Relaxed crystal structures

SrAgSb (P63/mmc), relaxed in HSE06:
{"group": "P6_3/mmc", "cell": {"a": 4.793, "c": 8.66}, "sites": [["Sr", "2a", 0, 0, 0], ["Ag", "2c", "1/3", "2/3", 0.25], ["Sb", "2d", "1/3", "2/3", 0.75]]}

SrAuSb (P63/mmc), relaxed in HSE06:
{"group": "P6_3/mmc", "cell": {"a": 4.718, "c": 8.796}, "sites": [["Sr", "2a", 0, 0, 0], ["Au", "2c", "1/3", "2/3", 0.25], ["Sb", "2d", "1/3", "2/3", 0.75]]}

MgAgSb (F-43m), relaxed in PBE:
{"group": "F-43m", "cell": {"a": 6.574}, "sites": [["Mg", "4a", 0, 0, 0], ["Ag", "4c", 0.25, 0.25, 0.25], ["Sb", "4b", 0.5, 0.5, 0.5]]}

LuPtSb (F-43m), relaxed in HSE06:
{"group": "F-43m", "cell": {"a": 6.493}, "sites": [["Lu", "4a", 0, 0, 0], ["Pt", "4c", 0.25, 0.25, 0.25], ["Sb", "4b", 0.5, 0.5, 0.5]]}

LuPdSb (F-43m), relaxed in HSE06:
{"group": "F-43m", "cell": {"a": 6.491}, "sites": [["Lu", "4a", 0, 0, 0], ["Pd", "4c", 0.25, 0.25, 0.25], ["Sb", "4b", 0.5, 0.5, 0.5]]}

LaPtSb (F-43m), relaxed in HSE06:
{"group": "F-43m", "cell": {"a": 6.812}, "sites": [["La", "4a", 0, 0, 0], ["Pt", "4c", 0.25, 0.25, 0.25], ["Sb", "4b", 0.5, 0.5, 0.5]]}

LaPtSb (P63mc), relaxed in HSE06:
{"group": "P6_3mc", "cell": {"a": 4.57, "c": 8.362}, "sites": [["La", "2a", 0, 0, 0], ["Pt", "2b", "1/3", "2/3", 0.2721], ["Sb", "2b", "1/3", "2/3", 0.7418]]}

NaZnSb (P4/nmm), relaxed in HSE06:
{"group": "P4/nmm", "origin": 2, "cell": {"a": 4.442, "c": 7.482}, "sites": [["Na", "2c", 0.25, 0.25, 0.6543], ["Zn", "2a", 0.75, 0.25, 0], ["Sb", "2c", 0.25, 0.25, 0.2218]]}

NaZnSb (P63mc), relaxed in PBE:
{"group": "P6_3mc", "cell": {"a": 4.636, "c": 7.538}, "sites": [["Na", "2a", 0, 0, 0], ["Zn", "2b", "1/3", "2/3", 0.3226], ["Sb", "2b", "1/3", "2/3", 0.716]]}

NaZnSb (P63mc), relaxed in HSE06:
{"group": "P6_3mc", "cell": {"a": 4.612, "c": 7.44}, "sites": [["Na", "2a", 0, 0, 0], ["Zn", "2b", "1/3", "2/3", 0.3219], ["Sb", "2b", "1/3", "2/3", 0.7144]]}

NaSnSb (P63mc), relaxed in PBE:
{"group": "P6_3mc", "cell": {"a": 4.37, "c": 11.855}, "sites": [["Na", "2b", "1/3", "2/3", 0.793], ["Sn", "2a", 0, 0, -0.0135], ["Sb", "2b", "1/3", "2/3", 0.1116]]}

NaSnSb (P63mc), relaxed in HSE06:
{"group": "P6_3mc", "cell": {"a": 4.311, "c": 11.945}, "sites": [["Na", "2b", "1/3", "2/3", 0.806], ["Sn", "2a", 0, 0, 0.0007], ["Sb", "2b", "1/3", "2/3", 0.1226]]}

KPbSb (P63mc), relaxed in HSE06:
{"group": "P6_3mc", "cell": {"a": 4.585, "c": 12.74}, "sites": [["K", "2b", "1/3", "2/3", 0.796], ["Pb", "2a", 0, 0, 0.0049], ["Sb", "2b", "1/3", "2/3", 0.1163]]}
